Relaxed structures from a DFT study of these cases:
- pseudomorphic Ti on Pd(111)
- Ti (P63/mmc)

They can include metastable forms and reference structures, such as a clean host or a free molecule. Learned potentials proposed many of the starting structures, and made any amorphous part.

Whole layers (Pd8Ti, net moment 4.1 μB), relaxed in r2SCAN+rVV10 with the first 2 atoms held:
9
Lattice="2.7509 0 0 1.3755 2.3824 0 0 0 37.7" pbc="T T F"
Pd 1.375 0.794 2
Pd 2.751 1.588 4.246
Pd 2.75 0.001 6.487
Pd 1.372 0.796 8.736
Pd 2.746 1.591 10.986
Pd 2.744 0.004 13.237
Pd 1.367 0.799 15.507
Pd 2.742 1.593 17.832
Ti 2.742 0.005 19.965

Whole layers (Pd8Ti, net moment 1.5 μB), relaxed in r2SCAN+rVV10 with the first 2 atoms held:
9
Lattice="2.7509 0 0 1.3755 2.3824 0 0 0 37.7" pbc="T T F"
Pd 1.375 0.794 2
Pd 2.751 1.588 4.246
Pd 1.376 2.382 6.486
Pd 1.377 0.793 8.735
Pd 2.753 1.586 10.985
Pd 1.378 2.38 13.236
Pd 1.379 0.791 15.506
Pd 2.756 1.584 17.821
Ti 1.381 0.789 19.951

Whole layers (Pd8Ti, net moment 1.4 μB), relaxed in PBEsol with the first 2 atoms held:
9
Lattice="2.7403 0 0 1.3701 2.3732 0 0 0 37.5545" pbc="T T F"
Pd 1.37 0.791 1.992
Pd 2.74 1.582 4.23
Pd 0 0 6.46
Pd 1.37 0.791 8.693
Pd 2.74 1.582 10.928
Pd 0 0 13.167
Pd 1.371 0.791 15.423
Pd 2.741 1.582 17.733
Ti 1.372 2.372 19.863

Whole layers (Pd8Ti, net moment 1.8 μB), relaxed in rev-vdW-DF2 with the first 2 atoms held:
9
Lattice="2.769 0 0 1.3845 2.3981 0 0 0 37.9481" pbc="T T F"
Pd 1.385 0.799 2.013
Pd 2.769 1.599 4.274
Pd 1.385 2.398 6.527
Pd 1.385 0.799 8.784
Pd 2.77 1.598 11.043
Pd 1.386 2.397 13.306
Pd 1.386 0.798 15.587
Pd 2.771 1.597 17.924
Ti 1.387 2.397 20.063

Whole layers (Pd8Ti, net moment 3.2 μB), relaxed in RPBE with the first 2 atoms held:
9
Lattice="2.8144 0 0 1.4072 2.4373 0 0 0 38.5694" pbc="T T F"
Pd 1.407 0.812 2.046
Pd 2.814 1.625 4.344
Pd 1.408 2.437 6.633
Pd 1.41 0.811 8.931
Pd 2.819 1.622 11.229
Pd 1.413 2.434 13.529
Pd 1.415 0.808 15.849
Pd 2.824 1.619 18.234
Ti 1.417 2.431 20.389

Whole layers (Pd8Ti2, net moment 3.9 μB), relaxed in r2SCAN+rVV10 with the first 2 atoms held:
10
Lattice="2.7509 0 0 1.3755 2.3824 0 0 0 37.7" pbc="T T F"
Pd 1.375 0.794 2
Pd 2.751 1.588 4.246
Pd 0.001 0 6.486
Pd 1.379 0.794 8.734
Pd 2.756 1.587 10.982
Pd 1.384 2.381 13.234
Pd 1.387 0.792 15.504
Pd 2.764 1.586 17.838
Ti 1.39 2.38 19.96
Ti 1.39 0.792 22.22

Whole layers (Pd8Ti2, net moment 1.8 μB), relaxed in r2SCAN+rVV10 with the first 2 atoms held:
10
Lattice="2.7509 0 0 1.3755 2.3824 0 0 0 37.7" pbc="T T F"
Pd 1.375 0.794 2
Pd 2.751 1.588 4.246
Pd 1.376 2.382 6.486
Pd 1.377 0.794 8.735
Pd 2.754 1.587 10.983
Pd 1.379 2.381 13.234
Pd 1.38 0.793 15.503
Pd 2.756 1.587 17.832
Ti 1.381 2.381 19.972
Ti 2.757 1.587 22.234

Whole layers (Pd8Ti2, net moment 0.4 μB), relaxed in PBEsol with the first 2 atoms held:
10
Lattice="2.7403 0 0 1.3701 2.3732 0 0 0 37.5545" pbc="T T F"
Pd 1.37 0.791 1.992
Pd 2.74 1.582 4.23
Pd 2.74 0 6.46
Pd 1.369 0.791 8.693
Pd 2.739 1.582 10.927
Pd 2.739 0 13.168
Pd 1.369 0.791 15.424
Pd 2.738 1.582 17.741
Ti 2.738 0 19.859
Ti 1.368 0.791 22.104

Whole layers (Pd8Ti2, net moment 0.8 μB), relaxed in rev-vdW-DF2 with the first 2 atoms held:
10
Lattice="2.769 0 0 1.3845 2.3981 0 0 0 37.9481" pbc="T T F"
Pd 1.385 0.799 2.013
Pd 2.769 1.599 4.274
Pd 0.001 0 6.527
Pd 1.385 0.799 8.784
Pd 2.77 1.598 11.042
Pd 1.386 2.398 13.306
Pd 1.386 0.799 15.587
Pd 2.77 1.598 17.932
Ti 1.386 2.398 20.054
Ti 1.386 0.799 22.298

Whole layers (Pd8Ti2, net moment 3 μB), relaxed in RPBE with the first 2 atoms held:
10
Lattice="2.8144 0 0 1.4072 2.4373 0 0 0 38.5694" pbc="T T F"
Pd 1.407 0.812 2.046
Pd 2.814 1.625 4.344
Pd 1.407 2.436 6.633
Pd 1.407 0.811 8.931
Pd 2.815 1.622 11.229
Pd 1.408 2.434 13.531
Pd 1.409 0.808 15.851
Pd 2.816 1.619 18.245
Ti 1.41 2.431 20.392
Ti 1.41 0.805 22.665

Whole layers (Pd8Ti3, net moment 3.8 μB), relaxed in r2SCAN+rVV10 with the first 2 atoms held:
11
Lattice="2.7509 0 0 1.3755 2.3824 0 0 0 37.7" pbc="T T F"
Pd 1.375 0.794 2
Pd 2.751 1.588 4.246
Pd 0 0 6.486
Pd 1.376 0.794 8.735
Pd 2.751 1.588 10.984
Pd 0 0 13.235
Pd 1.376 0.794 15.505
Pd 2.751 1.588 17.838
Ti 2.751 0 19.962
Ti 1.375 0.794 22.329
Ti 2.751 1.588 24.708

Whole layers (Pd8Ti3, net moment 3.9 μB), relaxed in r2SCAN+rVV10 with the first 2 atoms held:
11
Lattice="2.7509 0 0 1.3755 2.3824 0 0 0 37.7" pbc="T T F"
Pd 1.375 0.794 2
Pd 2.751 1.588 4.246
Pd 0.002 0 6.486
Pd 1.379 0.795 8.735
Pd 2.756 1.589 10.983
Pd 0.006 0.002 13.235
Pd 1.382 0.796 15.504
Pd 2.758 1.591 17.837
Ti 0.007 0.003 19.968
Ti 1.382 0.798 22.343
Ti 0.006 0.003 24.726

Whole layers (Pd8Ti3, net moment 0.2 μB), relaxed in PBEsol with the first 2 atoms held:
11
Lattice="2.7403 0 0 1.3701 2.3732 0 0 0 37.5545" pbc="T T F"
Pd 1.37 0.791 1.992
Pd 2.74 1.582 4.23
Pd 0.001 0 6.46
Pd 1.371 0.791 8.693
Pd 2.741 1.582 10.927
Pd 0.001 0 13.167
Pd 1.371 0.791 15.422
Pd 2.742 1.583 17.738
Ti 0.002 0.001 19.872
Ti 1.372 0.792 22.259
Ti 0.002 0.001 24.579

Whole layers (Pd8Ti3, net moment 0.1 μB), relaxed in rev-vdW-DF2 with the first 2 atoms held:
11
Lattice="2.769 0 0 1.3845 2.3981 0 0 0 37.9481" pbc="T T F"
Pd 1.385 0.799 2.013
Pd 2.769 1.599 4.274
Pd 0.001 0 6.527
Pd 1.386 0.8 8.784
Pd 2.771 1.6 11.042
Pd 0.003 0.001 13.305
Pd 1.388 0.801 15.585
Pd 2.773 1.601 17.928
Ti 0.005 0.002 20.07
Ti 1.392 0.803 22.456
Ti 0.008 0.004 24.768

Whole layers (Pd8Ti3, net moment 3 μB), relaxed in RPBE with the first 2 atoms held:
11
Lattice="2.8144 0 0 1.4072 2.4373 0 0 0 38.5694" pbc="T T F"
Pd 1.407 0.812 2.046
Pd 2.814 1.625 4.344
Pd 4.221 2.437 6.633
Pd 1.405 0.811 8.931
Pd 2.81 1.623 11.229
Pd 4.215 2.434 13.53
Pd 1.399 0.809 15.85
Pd 2.805 1.621 18.243
Ti 4.212 2.433 20.4
Ti 1.398 0.808 22.792
Ti 4.212 2.433 25.191

Whole layers (Pd8Ti, net moment 2.3 μB), relaxed in r2SCAN+rVV10 with the first 2 atoms held:
9
Lattice="2.7509 0 0 1.3755 2.3824 0 0 0 37.7" pbc="T T F"
Pd 1.375 0.794 2
Pd 2.751 1.588 4.246
Pd 0 0 6.485
Pd 1.376 0.794 8.732
Pd 2.752 1.588 10.982
Pd 1.377 2.381 13.252
Pd 1.378 0.793 15.571
Ti 2.754 1.586 17.725
Pd 1.379 2.381 19.853

Whole layers (Pd8Ti, net moment 2.4 μB), relaxed in r2SCAN+rVV10 with the first 2 atoms held:
9
Lattice="2.7509 0 0 1.3755 2.3824 0 0 0 37.7" pbc="T T F"
Pd 1.375 0.794 2
Pd 2.751 1.588 4.246
Pd 2.751 0 6.485
Pd 1.375 0.795 8.731
Pd 2.75 1.589 10.98
Pd 2.75 0.001 13.249
Pd 1.374 0.796 15.569
Ti 2.749 1.59 17.721
Pd 1.374 0.796 19.85

Whole layers (Pd8Ti), relaxed in PBEsol with the first 2 atoms held:
9
Lattice="2.7403 0 0 1.3701 2.3732 0 0 0 37.5545" pbc="T T F"
Pd 1.37 0.791 1.992
Pd 2.74 1.582 4.23
Pd 2.74 0.001 6.458
Pd 1.369 0.792 8.692
Pd 2.738 1.584 10.93
Pd 2.737 0.003 13.186
Pd 1.366 0.794 15.491
Ti 2.736 1.586 17.641
Pd 1.366 0.795 19.76

Whole layers (Pd8Ti, net moment 0.1 μB), relaxed in rev-vdW-DF2 with the first 2 atoms held:
9
Lattice="2.769 0 0 1.3845 2.3981 0 0 0 37.9481" pbc="T T F"
Pd 1.385 0.799 2.013
Pd 2.769 1.599 4.274
Pd 2.768 0 6.526
Pd 1.383 0.8 8.784
Pd 2.767 1.6 11.044
Pd 2.766 0.002 13.325
Pd 1.381 0.802 15.657
Ti 2.765 1.601 17.813
Pd 1.381 0.802 19.944

Whole layers (Pd8Ti, net moment 1.7 μB), relaxed in RPBE with the first 2 atoms held:
9
Lattice="2.8144 0 0 1.4072 2.4373 0 0 0 38.5694" pbc="T T F"
Pd 1.407 0.812 2.046
Pd 2.814 1.625 4.344
Pd 0 0 6.632
Pd 1.406 0.813 8.928
Pd 2.813 1.626 11.227
Pd 2.812 0.002 13.548
Pd 1.405 0.815 15.926
Ti 2.812 1.627 18.103
Pd 1.405 0.815 20.256
